Relaxed structures: CdS0.8125Te0.1875/GaSb on GaSb(110)

Each layer is strained to the substrate's lattice, and an alloy is one quasirandom cell.

Bulk CdS0.8125Te0.1875, strained in its (110) plane (CdS0.8125Te0.1875), relaxed in r2SCAN+rVV10:
{"group": "Pmm2", "cell": {"a": 8.29, "b": 8.639, "c": 12.218}, "sites": [["Cd", "2e", 0.2305, 0, 0.7397], ["Cd", "2e", 0.2473, 0, 0.2523], ["Cd", "2f", 0.2312, 0.5, 0.2399], ["Cd", "2f", 0.2329, 0.5, 0.7373], ["Cd", "2g", 0, 0.2484, 0.9935], ["Cd", "2g", 0, 0.25, 0.4908], ["Cd", "2h", 0.5, 0.2329, 0.5083], ["Cd", "2h", 0.5, 0.2499, 0.0221], ["S", "1a", 0, 0, 0.3774], ["S", "1a", 0, 0, 0.8775], ["S", "1b", 0, 0.5, 0.3774], ["S", "1b", 0, 0.5, 0.8765], ["S", "1c", 0.5, 0, 0.3764], ["S", "4i", 0.2377, 0.2459, 0.1309], ["S", "4i", 0.2407, 0.2476, 0.6229], ["Te", "1c", 0.5, 0, 0.877], ["Te", "1d", 0.5, 0.5, 0.3774], ["Te", "1d", 0.5, 0.5, 0.8772]]}

A superlattice of the two layers (32 Cd, 32 Ga, 26 S, 32 Sb and 6 Te atoms), relaxed in r2SCAN:
128
Lattice="8.6394 0 0 0 12.218 0 0 0 33.8586" pbc="T T T"
S 6.48 4.418 0.922
S 2.16 10.526 0.936
S 2.16 4.42 0.983
Cd 0.002 5.893 0.963
Cd 4.318 5.893 0.963
S 6.48 10.51 0.979
Cd 0.004 12.014 1.012
Cd 4.316 12.014 1.012
Cd 2.16 8.801 2.85
Cd 6.48 2.711 2.859
Cd 6.479 8.749 2.895
S 0.036 1.398 3.05
S 4.283 1.398 3.05
Cd 2.16 2.868 3.057
S 0.028 7.384 3.059
S 4.292 7.384 3.06
Te 6.479 4.391 5.099
Te 2.16 10.493 5.089
Te 6.479 10.495 5.096
Cd 0.001 0.045 5.208
Cd 4.318 0.045 5.208
S 2.16 4.383 5.154
Cd 0.145 5.988 5.205
Cd 4.175 5.988 5.205
Cd 2.16 2.863 7.245
Cd 6.479 2.731 7.341
S 0.02 7.403 7.333
S 4.3 7.403 7.333
Cd 2.16 8.839 7.341
Cd 6.479 8.807 7.325
S 0.033 1.385 7.363
S 4.287 1.385 7.363
S 2.16 4.396 9.29
S 6.479 4.388 9.282
Cd 4.322 5.785 9.326
Cd 8.637 5.785 9.326
S 2.16 10.499 9.277
S 6.479 10.489 9.276
Cd 0.01 11.92 9.329
Cd 4.309 11.92 9.329
Cd 6.479 2.711 11.202
Cd 2.16 8.816 11.189
Cd 6.479 8.787 11.205
S 0.034 1.371 11.308
S 4.286 1.371 11.308
Cd 2.16 2.853 11.325
S 0.02 7.388 11.329
S 4.299 7.388 11.329
S 2.16 4.387 13.402
Te 6.479 4.379 13.437
Te 2.16 10.481 13.43
Te 6.479 10.487 13.419
Cd 0.001 0.023 13.48
Cd 4.318 0.023 13.48
Cd 0.14 5.972 13.477
Cd 4.18 5.972 13.477
S 0.032 1.433 15.648
S 4.287 1.433 15.648
Cd 2.16 2.98 15.58
S 0.022 7.441 15.636
S 4.297 7.441 15.635
Cd 6.48 8.882 15.728
Cd 6.48 2.824 15.773
Cd 2.16 8.923 15.768
Ga 0.007 0.159 17.641
Ga 4.313 0.159 17.641
Sb 2.16 4.747 17.701
Sb 6.48 4.752 17.744
Ga 0.004 6.253 17.673
Ga 4.316 6.253 17.673
Sb 2.16 10.861 17.727
Sb 6.48 10.858 17.682
Sb 4.326 1.741 19.791
Sb 8.634 1.741 19.791
Sb 4.323 7.872 19.791
Sb 8.636 7.873 19.792
Ga 2.16 3.264 19.872
Ga 6.48 3.283 19.911
Ga 2.16 9.402 19.904
Ga 6.48 9.419 19.882
Ga 0 0.218 21.963
Ga 4.32 0.218 21.963
Sb 2.16 4.798 22.02
Ga 0 6.329 21.953
Ga 4.319 6.329 21.953
Sb 6.48 10.913 22.045
Sb 6.48 4.804 22.052
Sb 2.16 10.913 22.053
Sb 0.001 1.747 24.132
Sb 4.319 1.747 24.132
Sb 0.002 7.85 24.13
Sb 4.318 7.85 24.13
Ga 2.16 3.275 24.185
Ga 6.48 3.271 24.198
Ga 2.16 9.377 24.198
Ga 6.48 9.374 24.192
Ga 0 0.217 26.29
Ga 4.32 0.217 26.29
Sb 2.16 4.798 26.347
Sb 6.48 4.8 26.348
Ga 0.001 6.325 26.29
Ga 4.319 6.325 26.29
Sb 2.16 10.908 26.347
Sb 6.48 10.906 26.347
Sb 0.001 1.744 28.45
Sb 4.319 1.744 28.45
Sb 0.002 7.848 28.449
Sb 4.319 7.849 28.449
Ga 2.16 3.271 28.518
Ga 6.48 3.268 28.505
Ga 2.16 9.375 28.506
Ga 6.48 9.374 28.513
Ga 0.002 0.227 30.607
Ga 4.318 0.227 30.607
Ga 0.002 6.332 30.608
Ga 4.318 6.332 30.608
Sb 2.16 4.791 30.693
Sb 6.48 4.799 30.662
Sb 2.16 10.91 30.66
Sb 6.48 10.913 30.67
Sb 4.324 1.67 32.803
Sb 8.635 1.67 32.802
Ga 2.16 3.186 32.825
Ga 6.48 3.196 32.773
Sb 4.323 7.796 32.79
Sb 8.636 7.796 32.79
Ga 2.16 9.312 32.776
Ga 6.48 9.325 32.798
